Relaxed structures: I4/mmm ZrH2(101) on I-42d CuPN2(100)

7 cells of ZrH2(101) on 2 of CuPN2(100), with [3-1-3] along [011]; the film is strained by +2.6% and −4.3% in the plane and +1.1% along its normal. The learned potential PET-MAD placed the film on the substrate, for up to three pairs of terminations. DFT then relaxed up to 6 Å on each side of the interface, with the rest of the substrate held and the rest of the film rigid, and the same atoms of each slab alone.

The interface (32 Cu, 56 H, 64 N, 32 P and 28 Zr atoms), relaxed in r2SCAN+rVV10:
212
Lattice="4.4501 7.6672 0 -4.45 7.6672 0 0 0 43.2" pbc="T T F"
P 0.564 3.765 7.108
P 0.564 11.432 7.108
N -0.601 2.812 7.731
Cu -0.632 8.522 7.741
Cu 3.818 8.522 7.741
N -0.601 10.479 7.731
N 0.882 5.031 8.146
N -2.887 8.45 8.128
N 1.563 8.45 8.128
N 0.882 12.699 8.146
Cu -1.947 3.93 8.464
Cu -1.947 11.597 8.464
N -1.035 6.768 8.639
N 3.415 6.768 8.639
Cu 0.781 2.259 9.093
Cu 0.781 9.926 9.093
P 0.062 5.788 9.327
P 0.062 13.455 9.327
P -2.238 7.639 9.353
P 2.212 7.639 9.353
N -3.289 6.663 10.207
N 1.161 6.663 10.207
N -0.732 4.751 10.366
N -0.732 12.418 10.366
N -1.463 8.616 10.478
N 2.987 8.616 10.478
N 1.139 2.889 10.854
N 1.139 10.556 10.854
Cu 0.006 0.046 11.52
P -0.001 3.833 11.511
Cu -2.168 5.669 11.537
Cu 2.282 5.669 11.537
Cu 0.006 7.713 11.52
P -2.194 9.585 11.534
P 2.256 9.585 11.534
P -0.001 11.5 11.511
N -1.103 2.889 12.311
N -1.103 10.556 12.311
N 0.736 4.792 12.648
N -2.961 8.626 12.648
N 1.489 8.626 12.648
N 0.736 12.459 12.648
N -1.112 6.709 13.025
N 3.337 6.709 13.025
Cu 0 1.917 13.761
Cu -2.225 3.834 13.761
Cu 2.225 3.834 13.761
P 0 5.75 13.761
P -2.225 7.667 13.761
P 2.225 7.667 13.761
Cu 0 9.584 13.761
P 0 13.418 13.761
N -3.338 6.709 14.496
N 1.112 6.709 14.496
N -0.736 4.792 14.873
N -1.489 8.626 14.873
N 2.961 8.626 14.873
N -0.736 12.459 14.873
N 1.113 2.875 15.25
N 1.112 10.542 15.25
Cu 0 0 15.986
P 0 3.834 15.986
Cu -2.225 5.75 15.986
Cu 2.225 5.75 15.986
Cu 0 7.667 15.986
P -2.225 9.584 15.986
P 2.225 9.584 15.986
P 0 11.501 15.986
N -1.113 2.875 16.721
N -1.113 10.542 16.721
N 0.736 4.792 17.098
N -2.961 8.626 17.098
N 1.489 8.626 17.098
N 0.736 12.459 17.098
N -1.112 6.709 17.475
N 3.337 6.709 17.475
Cu 0 1.917 18.21
Cu -2.225 3.834 18.21
Cu 2.225 3.834 18.21
P 0 5.75 18.21
P -2.225 7.667 18.21
P 2.225 7.667 18.21
Cu 0 9.584 18.21
P 0 13.418 18.21
N -3.338 6.709 18.946
N 1.112 6.709 18.946
N -0.736 4.792 19.323
N -1.489 8.626 19.323
N 2.961 8.626 19.323
N -0.736 12.459 19.323
N 1.106 2.86 19.668
N 1.091 10.58 19.7
P 0.001 3.816 20.412
Cu 2.216 5.712 20.397
Cu -4.423 7.666 20.401
Cu 0.029 7.721 20.383
P -2.232 9.589 20.437
P 2.217 9.619 20.404
Cu -2.35 5.681 20.455
P -0.026 11.515 20.495
N -1.12 2.887 21.175
N -1.147 10.549 21.212
N 0.772 4.744 21.524
N -3.013 8.644 21.536
N 1.473 8.668 21.504
N -1.139 6.71 21.737
N 0.694 12.372 21.701
N 3.395 6.673 21.809
P -0.043 5.786 22.53
P 2.264 7.621 22.503
P -2.208 7.643 22.592
Cu -0.03 1.844 22.715
P -0.035 13.446 22.798
Cu 2.115 3.792 22.851
Cu 2.261 11.301 22.857
Cu 0.177 9.604 22.97
N 1.082 6.74 23.16
N -3.259 6.696 23.38
N -0.721 4.875 23.687
N -1.42 8.545 23.674
N 2.997 8.465 23.712
N -0.773 12.838 24.101
P -2.059 9.923 24.362
N 1.422 10.555 24.53
Cu -2.353 5.39 24.639
Cu 1.99 6.049 24.683
P 1.775 8.958 24.743
N 0.978 2.116 25.319
Zr 0.245 4.174 25.333
H 1.235 12.771 26.019
H 3.006 7.15 26.142
H -0.275 6.151 26.161
H 2.157 3.964 26.334
H -2.683 7.995 26.306
Zr -0.825 12.926 26.332
H -0.869 2.897 26.413
H 0.23 9.322 26.456
Zr -0.17 0.998 26.688
Zr 1.697 10.821 26.656
Zr 1.087 7.52 26.8
Zr -1.717 9.761 26.889
Zr -2.03 6.378 27.122
H -0.27 11.201 27.436
H 1.856 5.77 27.535
H 0.38 14.397 27.497
H -1.476 4.499 27.609
H -0.835 7.914 27.639
H 2.362 9.019 27.601
H 0.94 2.373 27.715
H -0.831 12.981 28.848
H -0.223 0.917 28.882
H 1.072 7.534 28.932
H 1.698 10.805 28.919
H 0.433 4.195 28.966
H -1.46 9.704 29.008
H -2.1 6.404 29.101
Zr 1.734 5.675 29.545
Zr 2.34 8.987 29.61
Zr -0.208 11.189 29.614
Zr 1.056 2.4 29.655
Zr -1.445 4.551 29.66
Zr -0.808 7.891 29.708
Zr 0.398 14.427 29.654
H -0.817 2.748 30.39
H -0.149 6.045 30.394
H 2.976 7.16 30.364
H -2.734 8.229 30.4
H 0.465 9.375 30.385
H -2.093 11.546 30.377
H 1.09 12.624 30.386
H 1.156 2.461 31.771
H -1.387 4.651 31.771
H 1.792 5.746 31.771
H -3.93 6.842 31.771
H -0.751 7.937 31.771
H 2.428 9.033 31.771
H -0.115 11.223 31.771
Zr -0.734 2.839 32.474
Zr -0.098 6.125 32.474
Zr 3.081 7.22 32.474
Zr -2.641 8.316 32.474
Zr 0.538 9.411 32.474
Zr -2.005 11.601 32.474
Zr 1.173 12.697 32.474
H -0.071 1.036 33.263
H 0.564 4.321 33.263
H -1.979 6.512 33.263
H 1.2 7.607 33.263
H -1.343 9.798 33.263
H 1.836 10.893 33.263
H -0.707 13.084 33.263
H -0.592 2.978 34.625
H 0.044 6.264 34.625
H 3.223 7.359 34.625
H -2.499 8.455 34.625
H 0.68 9.55 34.625
H -1.863 11.741 34.625
H 1.315 12.836 34.625
Zr 0.063 1.165 35.313
Zr 0.699 4.451 35.313
Zr -1.844 6.642 35.313
Zr 1.335 7.737 35.313
Zr -1.208 9.928 35.313
Zr 1.971 11.023 35.313
Zr -0.572 13.214 35.313
H 1.346 2.627 36.181
H -1.197 4.817 36.181
H 1.982 5.913 36.181
H -3.74 7.008 36.181
H -0.561 8.103 36.181
H 2.617 9.199 36.181
H 0.074 11.389 36.181

The strained slab of I4/mmm ZrH2(101) alone (56 H and 28 Zr atoms), relaxed in r2SCAN+rVV10:
84
Lattice="4.4501 7.6672 0 -4.45 7.6672 0 0 0 24" pbc="T T F"
H -1.179 2.736 6.872
H 2 3.831 6.872
H -0.543 6.022 6.872
H 2.635 7.117 6.872
H -3.086 8.213 6.872
H 0.092 9.308 6.872
H 0.728 12.594 6.872
Zr 0.094 4.192 7.734
Zr -2.449 6.383 7.734
Zr 0.729 7.478 7.734
Zr 3.908 8.574 7.734
Zr -1.813 9.669 7.734
Zr 1.365 10.764 7.734
Zr -1.178 12.955 7.734
H 0.75 2.374 8.432
H -1.792 4.565 8.432
H 1.386 5.66 8.432
H -1.157 7.851 8.432
H 2.022 8.946 8.432
H -0.521 11.137 8.432
H 0.115 14.423 8.432
H -0.423 0.978 9.782
H 0.212 4.264 9.782
H -2.331 6.455 9.783
H 0.848 7.55 9.782
H -1.695 9.741 9.782
H 1.484 10.836 9.782
H -1.059 13.026 9.783
Zr 0.875 2.451 10.566
Zr -1.668 4.641 10.566
Zr 1.511 5.737 10.566
Zr -1.032 7.927 10.566
Zr 2.147 9.023 10.566
Zr -0.396 11.213 10.566
Zr 0.239 14.499 10.566
H -1.003 2.826 11.286
H 2.176 3.922 11.286
H -0.367 6.112 11.286
H 2.811 7.208 11.286
H -2.91 8.303 11.286
H 0.269 9.398 11.286
H 0.904 12.684 11.286
H 1.058 2.531 12.677
H -1.485 4.721 12.677
H 1.694 5.817 12.677
H -0.849 8.007 12.677
H 2.33 9.103 12.677
H -0.213 11.293 12.677
H 0.422 14.579 12.677
Zr -0.832 2.909 13.381
Zr -0.196 6.195 13.381
Zr 2.982 7.29 13.381
Zr -2.739 8.386 13.381
Zr 0.44 9.481 13.381
Zr -2.103 11.672 13.381
Zr 1.075 12.767 13.381
H -0.17 1.106 14.17
H 0.466 4.392 14.17
H -2.077 6.582 14.17
H 1.102 7.678 14.17
H -1.441 9.868 14.17
H 1.738 10.963 14.17
H -0.805 13.154 14.17
H -0.69 3.048 15.531
H -0.054 6.334 15.531
H 3.125 7.43 15.531
H -2.597 8.525 15.531
H 0.582 9.62 15.531
H -1.961 11.811 15.531
H 1.217 12.906 15.531
Zr -0.035 1.235 16.22
Zr 0.601 4.521 16.22
Zr -1.942 6.712 16.22
Zr 1.237 7.807 16.22
Zr -1.306 9.998 16.22
Zr 1.873 11.093 16.22
Zr -0.67 13.284 16.22
H 1.248 2.697 17.088
H -1.295 4.888 17.088
H 1.883 5.983 17.088
H -3.838 7.078 17.088
H -0.659 8.174 17.088
H 2.519 9.269 17.088
H -0.024 11.459 17.088
